Relaxed structures from a DFT study of ZrCp(NMe2)3 adsorbed on bare Mo(110)

They can include metastable forms and reference structures, such as a clean host or a free molecule. Learned potentials proposed many of the starting structures, and made any amorphous part.

A slab (C11H23Mo64N3Zr), relaxed in r2SCAN+rVV10 with the first 32 atoms held:
102
Lattice="10.8912 0 0 -3.6304 10.2683 0 0 0 31" pbc="T T F"
Mo 0.908 1.284 5
Mo 3.63 1.284 5
Mo 6.353 1.284 5
Mo 9.076 1.284 5
Mo 0 3.851 5
Mo 2.723 3.851 5
Mo 5.446 3.851 5
Mo 8.168 3.851 5
Mo -0.908 6.418 5
Mo 1.815 6.418 5
Mo 4.538 6.418 5
Mo 7.261 6.418 5
Mo -1.815 8.985 5
Mo 0.908 8.985 5
Mo 3.63 8.985 5
Mo 6.353 8.985 5
Mo 0 0 7.223
Mo 2.723 0 7.223
Mo 5.446 0 7.223
Mo 8.168 0 7.223
Mo -0.908 2.567 7.223
Mo 1.815 2.567 7.223
Mo 4.538 2.567 7.223
Mo 7.261 2.567 7.223
Mo -1.815 5.134 7.223
Mo 0.908 5.134 7.223
Mo 3.63 5.134 7.223
Mo 6.353 5.134 7.223
Mo -2.723 7.701 7.223
Mo 0 7.701 7.223
Mo 2.723 7.701 7.223
Mo 5.446 7.701 7.223
Mo 8.164 3.855 9.44
Mo -0.906 6.416 9.442
Mo 0.902 8.987 9.438
Mo 6.325 9.004 9.449
Mo 0.907 1.28 9.45
Mo 3.636 1.282 9.453
Mo 6.377 1.267 9.464
Mo 9.094 1.268 9.465
Mo 5.449 3.846 9.454
Mo -0.002 3.851 9.45
Mo 2.719 3.854 9.457
Mo 1.814 6.419 9.45
Mo 4.541 6.42 9.451
Mo 7.242 6.436 9.467
Mo -1.839 8.997 9.466
Mo 3.652 8.973 9.465
Mo -0.897 2.597 11.547
Mo 2.701 7.679 11.545
Mo 8.153 7.71 11.54
Mo 5.42 0 11.567
Mo 1.827 2.568 11.571
Mo 4.519 2.581 11.577
Mo 7.253 2.593 11.569
Mo -1.789 5.146 11.57
Mo 0.889 5.147 11.588
Mo 3.635 5.123 11.574
Mo 6.375 5.13 11.568
Mo -0.002 7.669 11.566
Mo -0.897 10.247 11.566
Mo 10.869 0.035 11.794
Mo 5.41 7.709 11.798
Mo 4.587 10.236 11.777
H 5.484 0.433 13.677
H 6.866 2.378 13.716
H -1.044 10.038 13.841
N 7.611 0.383 13.909
H 6.539 5.361 13.882
N 0.478 0.096 14.015
H 1.544 1.931 14.037
H 4.131 5.616 14.022
N 5.51 7.23 14.029
H 8.62 2.238 14.125
H 2.561 9.078 14.071
H 7.581 6.762 14.204
H -2.007 8.574 14.153
C 2.655 10.148 14.25
C 7.641 1.791 14.287
H -0.196 2.097 14.307
H 3.398 7.197 14.332
C 6.599 6.338 14.42
C -1.939 9.639 14.382
C 0.666 1.462 14.518
C 4.285 6.591 14.523
Zr 5.76 9.41 14.454
H 6.006 0.088 15.292
H 7.346 1.952 15.334
H -1.687 9.767 15.444
H 6.541 6.072 15.485
H 0.858 1.466 15.6
H 4.354 6.381 15.599
H 7.322 0.388 16.742
C 9.537 0.439 16.735
H 9.749 1.497 16.709
C 4.626 10.122 16.747
C 4.771 8.726 16.809
C 6.854 9.661 16.835
H 3.962 8.015 16.859
C 6.158 8.439 16.872
H -2.97 9.778 16.911
H 6.605 7.464 16.983

A slab (C11H23Mo64N3Zr), relaxed in r2SCAN+rVV10 with the first 32 atoms held:
102
Lattice="10.8912 0 0 -3.6304 10.2683 0 0 0 31" pbc="T T F"
Mo 0.908 1.284 5
Mo 3.63 1.284 5
Mo 6.353 1.284 5
Mo 9.076 1.284 5
Mo 0 3.851 5
Mo 2.723 3.851 5
Mo 5.446 3.851 5
Mo 8.168 3.851 5
Mo -0.908 6.418 5
Mo 1.815 6.418 5
Mo 4.538 6.418 5
Mo 7.261 6.418 5
Mo -1.815 8.985 5
Mo 0.908 8.985 5
Mo 3.63 8.985 5
Mo 6.353 8.985 5
Mo 0 0 7.223
Mo 2.723 0 7.223
Mo 5.446 0 7.223
Mo 8.168 0 7.223
Mo -0.908 2.567 7.223
Mo 1.815 2.567 7.223
Mo 4.538 2.567 7.223
Mo 7.261 2.567 7.223
Mo -1.815 5.134 7.223
Mo 0.908 5.134 7.223
Mo 3.63 5.134 7.223
Mo 6.353 5.134 7.223
Mo -2.723 7.701 7.223
Mo 0 7.701 7.223
Mo 2.723 7.701 7.223
Mo 5.446 7.701 7.223
Mo 0.902 1.285 9.45
Mo 3.637 1.274 9.444
Mo 6.351 1.284 9.445
Mo 8.158 3.857 9.443
Mo -0.91 6.421 9.446
Mo 4.54 6.418 9.409
Mo -1.803 8.978 9.447
Mo 0.92 8.976 9.436
Mo 9.064 1.29 9.451
Mo -0.009 3.86 9.452
Mo 2.72 3.852 9.461
Mo 5.423 3.865 9.471
Mo 1.841 6.401 9.474
Mo 7.237 6.436 9.473
Mo 3.656 8.964 9.475
Mo 6.36 8.982 9.466
Mo 0.002 0.042 11.521
Mo 1.798 2.546 11.525
Mo 8.151 0.034 11.587
Mo 4.573 2.525 11.591
Mo 7.269 2.574 11.589
Mo 9.95 2.585 11.587
Mo 6.301 5.148 11.606
Mo 9.065 5.118 11.573
Mo 0.852 5.151 11.614
Mo -2.669 7.692 11.625
Mo 0.003 7.716 11.566
Mo 2.776 7.682 11.606
Mo -0.875 10.251 11.559
Mo 1.811 10.267 11.571
Mo 3.621 5.12 11.766
Mo 5.446 7.697 11.79
H -3.041 8.842 13.395
H 2.461 2.649 13.718
H 1.056 4.365 13.709
H 4.258 2.827 13.793
N 3.161 4.66 13.883
H 7.82 7.077 13.896
N 5.926 8.056 13.936
H 2.781 8.406 13.951
H 1.571 6.049 14.13
C 7.369 8.062 14.08
H 6.051 10.17 14.094
C 3.3 3.243 14.154
C 1.794 4.998 14.281
H 4.416 9.521 14.262
C 5.461 9.33 14.504
H 7.76 4.979 14.627
Zr 4.753 6.189 14.589
H 5.853 3.19 14.948
H 1.385 7.935 14.93
C 2.448 8.217 14.983
H 7.711 8.411 15.062
H 3.263 3.006 15.229
H 1.594 4.742 15.332
C 6.948 5.064 15.338
C 5.921 4.112 15.502
H 2.496 9.186 15.507
N 3.252 7.205 15.639
H 5.571 9.344 15.598
C 6.722 6.106 16.267
H 7.341 6.973 16.422
C 5.057 4.567 16.529
H 4.176 4.061 16.895
H 1.591 6.833 16.875
C 5.563 5.798 17.002
C 2.677 6.989 16.954
H 3.093 6.116 17.451
H 2.822 7.862 17.609
H 5.144 6.41 17.784

The free adsorbate (C11H23N3Zr), relaxed in r2SCAN+rVV10:
38
C11H23N3Zr
Zr 0.002 0.01 0.226
C -1.118 0.585 2.499
C 0.095 1.31 2.472
C 1.161 0.382 2.508
C 0.609 -0.916 2.558
C -0.801 -0.791 2.55
H -2.111 1.008 2.473
H 0.197 2.385 2.434
H 2.212 0.628 2.497
H 1.16 -1.845 2.589
H -1.508 -1.606 2.586
C -1.823 2.501 -0.29
N -1.455 1.158 -0.679
C -2.342 0.669 -1.718
H -1.765 3.192 -1.144
H -2.855 2.552 0.094
H -1.157 2.885 0.485
H -2.295 1.307 -2.612
H -3.392 0.66 -1.385
H -2.067 -0.344 -2.014
C 0.695 -2.634 -1.369
N -0.257 -1.856 -0.608
C -1.439 -2.629 -0.293
H 0.254 -2.989 -2.312
H 1.57 -2.033 -1.616
H 1.032 -3.526 -0.818
H -2.177 -2.019 0.236
H -1.925 -3 -1.207
H -1.213 -3.505 0.335
C 1.916 1.771 -1.559
N 1.746 0.646 -0.665
C 3.02 0.076 -0.286
H 2.44 1.473 -2.479
H 2.511 2.574 -1.096
H 0.946 2.181 -1.84
H 3.576 -0.281 -1.166
H 3.666 0.804 0.231
H 2.887 -0.782 0.38

A slab (C11H23Mo64N3Zr), relaxed in rev-vdW-DF2 with the first 32 atoms held:
102
Lattice="10.9054 0 0 -3.6351 10.2817 0 0 0 31.0403" pbc="T T F"
Mo 0.909 1.286 5.006
Mo 3.635 1.286 5.006
Mo 6.361 1.286 5.006
Mo 9.088 1.286 5.006
Mo 0 3.856 5.006
Mo 2.727 3.856 5.006
Mo 5.453 3.856 5.006
Mo 8.179 3.856 5.006
Mo -0.909 6.426 5.006
Mo 1.817 6.426 5.006
Mo 4.544 6.426 5.006
Mo 7.27 6.426 5.006
Mo -1.817 8.997 5.006
Mo 0.909 8.997 5.006
Mo 3.635 8.997 5.006
Mo 6.361 8.997 5.006
Mo 0 0 7.232
Mo 2.727 0 7.232
Mo 5.453 0 7.232
Mo 8.179 0 7.232
Mo -0.909 2.57 7.232
Mo 1.817 2.57 7.232
Mo 4.544 2.57 7.232
Mo 7.27 2.57 7.232
Mo -1.817 5.141 7.232
Mo 0.909 5.141 7.232
Mo 3.635 5.141 7.232
Mo 6.361 5.141 7.232
Mo -2.727 7.711 7.232
Mo 0 7.711 7.232
Mo 2.727 7.711 7.232
Mo 5.453 7.711 7.232
Mo 8.176 3.86 9.45
Mo 0.904 8.998 9.449
Mo 0.907 1.28 9.463
Mo 3.641 1.284 9.463
Mo 6.387 1.267 9.475
Mo 9.107 1.266 9.478
Mo -0.001 3.857 9.46
Mo 2.722 3.859 9.466
Mo 5.455 3.851 9.463
Mo -0.907 6.425 9.454
Mo 1.817 6.427 9.46
Mo 4.549 6.43 9.463
Mo 7.25 6.445 9.477
Mo -1.842 9.009 9.476
Mo 3.66 8.985 9.479
Mo 6.333 9.017 9.463
Mo -0.897 2.598 11.561
Mo 1.831 2.572 11.586
Mo 4.525 2.585 11.589
Mo 7.265 2.593 11.576
Mo 3.639 5.129 11.588
Mo 6.381 5.136 11.576
Mo -1.792 5.153 11.582
Mo 0.894 5.152 11.602
Mo -0.002 7.682 11.581
Mo 2.706 7.691 11.561
Mo 8.159 7.725 11.555
Mo -0.897 10.263 11.575
Mo 1.797 10.28 11.576
Mo 10.881 0.036 11.824
Mo 5.414 7.724 11.828
Mo 4.6 10.245 11.809
H 5.493 0.428 13.701
H 6.884 2.393 13.718
N 7.631 0.387 13.938
H 6.566 5.356 13.882
H -1.029 10.026 13.857
N 0.492 0.09 14.044
H 1.571 1.93 14.047
H 4.151 5.606 14.047
H 8.653 2.251 14.135
N 5.531 7.232 14.054
H 2.578 9.083 14.115
H 7.615 6.769 14.201
H -2.01 8.562 14.174
C 7.664 1.805 14.301
H -0.178 2.103 14.348
C 2.668 10.164 14.286
C 6.63 6.338 14.431
H 3.41 7.196 14.363
C -1.931 9.633 14.407
C 0.692 1.461 14.548
Zr 5.777 9.42 14.489
C 4.304 6.587 14.554
H 6.022 0.101 15.335
H 7.362 1.983 15.353
H 6.587 6.062 15.503
H -1.673 9.757 15.478
H 0.906 1.463 15.634
H 4.378 6.375 15.639
C 9.607 0.414 16.784
H 7.38 0.472 16.776
H 9.869 1.468 16.777
C 4.738 8.762 16.825
C 4.66 10.171 16.777
H 3.891 8.084 16.859
C 6.113 8.409 16.899
C 6.871 9.6 16.878
H 6.517 7.407 17.006
H -2.955 9.664 16.967

A slab (C11H23Mo64N3Zr), relaxed in vdW-DF2 with the first 32 atoms held:
102
Lattice="11.1831 0 0 -3.7277 10.5435 0 0 0 31.8308" pbc="T T F"
Mo 0.932 1.318 5.134
Mo 3.727 1.318 5.134
Mo 6.523 1.318 5.134
Mo 9.319 1.318 5.134
Mo 0 3.954 5.134
Mo 2.796 3.954 5.134
Mo 5.592 3.954 5.134
Mo 8.387 3.954 5.134
Mo -0.932 6.59 5.134
Mo 1.864 6.59 5.134
Mo 4.66 6.59 5.134
Mo 7.456 6.59 5.134
Mo -1.864 9.226 5.134
Mo 0.932 9.226 5.134
Mo 3.727 9.226 5.134
Mo 6.523 9.226 5.134
Mo 0 0 7.417
Mo 2.796 0 7.417
Mo 5.592 0 7.417
Mo 8.387 0 7.417
Mo -0.932 2.636 7.417
Mo 1.864 2.636 7.417
Mo 4.66 2.636 7.417
Mo 7.456 2.636 7.417
Mo -1.864 5.272 7.417
Mo 0.932 5.272 7.417
Mo 3.727 5.272 7.417
Mo 6.523 5.272 7.417
Mo -2.796 7.907 7.417
Mo 0 7.907 7.417
Mo 2.796 7.907 7.417
Mo 5.592 7.907 7.417
Mo 0.927 1.312 9.708
Mo 3.73 1.319 9.699
Mo 6.553 1.297 9.722
Mo 9.346 1.288 9.734
Mo -0.005 3.955 9.702
Mo 2.791 3.958 9.705
Mo 5.59 3.951 9.699
Mo 8.385 3.956 9.692
Mo -0.929 6.588 9.699
Mo 1.862 6.593 9.702
Mo 4.664 6.595 9.709
Mo 7.43 6.609 9.722
Mo -1.891 9.244 9.72
Mo 0.929 9.226 9.69
Mo 3.765 9.211 9.735
Mo 6.49 9.249 9.724
Mo 7.448 2.665 11.848
Mo 8.37 7.917 11.844
Mo 1.834 10.542 11.847
Mo 1.878 2.639 11.873
Mo -0.925 2.657 11.86
Mo 4.638 2.653 11.876
Mo -1.842 5.281 11.878
Mo 0.913 5.284 11.894
Mo 3.731 5.257 11.875
Mo 6.537 5.253 11.854
Mo -0.001 7.881 11.874
Mo 2.779 7.891 11.856
Mo -0.911 10.537 11.851
Mo 11.148 0.037 12.182
Mo 5.55 7.925 12.183
Mo 4.752 10.482 12.194
H 5.715 0.317 14.223
H 7.161 2.387 14.29
N 7.854 0.358 14.434
H 6.777 5.591 14.42
H -1.14 10.202 14.373
N 0.48 0.056 14.512
H 4.296 5.814 14.535
N 5.689 7.442 14.529
H 1.556 1.909 14.554
H 8.881 2.217 14.706
H 7.783 7.01 14.716
H -2.135 8.771 14.655
H 2.725 9.297 14.652
H -0.178 2.076 14.831
C 2.789 10.371 14.814
C 7.895 1.785 14.862
C 6.818 6.561 14.947
H 3.564 7.389 14.854
C -2.034 9.827 14.903
C 0.685 1.444 15.036
C 4.448 6.779 15.039
Zr 5.929 9.648 14.973
H 6.271 0.041 15.862
H 7.619 1.901 15.918
H 6.771 6.338 16.02
H -1.82 9.923 15.975
H 0.871 1.436 16.117
H 4.524 6.578 16.114
H 7.575 0.263 17.405
C 9.797 0.398 17.369
H 9.973 1.462 17.354
C 4.8 10.307 17.391
H 4.221 8.166 17.521
C 6.405 8.67 17.504
C 4.999 8.908 17.453
C 7.059 9.924 17.464
H -3.062 10.08 17.541
H 6.887 7.713 17.616
